Computed properties of TiNiC (P-62m)

The starting structure is a guess, made by putting other elements into a known structure and scaling its cell.

Structure relaxed by r2SCAN in our DFT code. Also run on that structure: the hybrid HSE06 (our DFT code). Relaxed separately: PBEsol (our DFT code) and the machine-learned potential SevenNet-l3i5.

Computing times, on virtual CPUs of a shared AMD EPYC server
Method | k-points | One run
r2SCAN (our DFT code) | 7×7×11 | 39 s on 1 CPU
PBEsol (our DFT code) | 7×7×11 | 26 s on 1 CPU
MS1 (VASP) | 7×7×11 | not given
r2SCAN+rVV10 (our DFT code) | 7×7×11 | 32 s on 1 CPU
HSE06 (our DFT code) | 7×7×10 | 55 s on 6 CPUs
SevenNet-l3i5 | n/a | under 1 s on 1 CPU
PBEsol+DMFT (w2dynamics) | 16×10×10 | not given
One run is the wall time to compute the 9-atom cell from scratch, at fixed geometry with those k-points, plus any analysis of its bands, orbitals and charges, which differs between methods. DMFT's k-points and times are for primitive cells, which can have fewer atoms, and one run covers its bands and all the iterations of its loop.

The properties listed below are for a state with no moment on Ni. The formation energy's elemental references include diamond-cubic C. HSE06 tends to make a metal's bands too wide and its moments too large, so a GGA is often nearer to measurement. The density of states is a broadened average over interpolated bands, and can be 20% or more from the value at the Fermi level itself. A review of the runs doubts the density of states from r2SCAN (our DFT code) and r2SCAN+rVV10 (our DFT code), as the average over energy may be far from the value at the Fermi level itself, and can even change the other way.

The crystal is hexagonal (P-62m). Its primitive cell in POSCAR format:
TiNiC
1.0
5.6298 0 0
-2.8149 4.8756 0
0 0 3.1568
C Ti Ni
3 3 3
Direct
0 0 0
0.3333 0.6667 0.5
0.6667 0.3333 0.5
0.4047 0 0
0.5953 0.5953 0
0 0.4047 0
0.743 0 0.5
0.257 0.257 0.5
0 0.743 0.5

Property | Method and value
Formation energy (eV/atom) | r2SCAN gives −0.464, PBEsol gives −0.479, SevenNet-l3i5 gives −0.337
Volume per atom (Å³) | r2SCAN gives 9.63, PBEsol gives 9.47, SevenNet-l3i5 gives 9.96
Bulk modulus (GPa) | PBEsol gives 279, SevenNet-l3i5 gives 192
Density of states at E_F (states/eV per atom) | r2SCAN gives 0.36, HSE06 gives 0.11, PBEsol gives 0.40
Shear modulus (GPa) | PBEsol gives 144, SevenNet-l3i5 gives 55
Debye temperature from elasticity (K) | PBEsol gives 716, SevenNet-l3i5 gives 449
Highest phonon at Γ (cm⁻¹) | PBEsol gives 519, SevenNet-l3i5 gives 532

It has no band gap in r2SCAN, and the states at the Fermi level are mainly Ni d and Ti d. It has none in HSE06 either. Dynamical mean-field theory (PBEsol+DMFT in w2dynamics; U = 8.5 eV and J = 0.93 eV on Ni d; U = 3.7 eV and J = 0.57 eV on Ti d) describes the paramagnet at 600 K. Such results depend on U and J. The paramagnet is a Fermi liquid. It has a mass enhancement of 1.2 and no large unscreened d moment.

At 0 K, r2SCAN finds no imaginary vibration in a supercell of 144 atoms.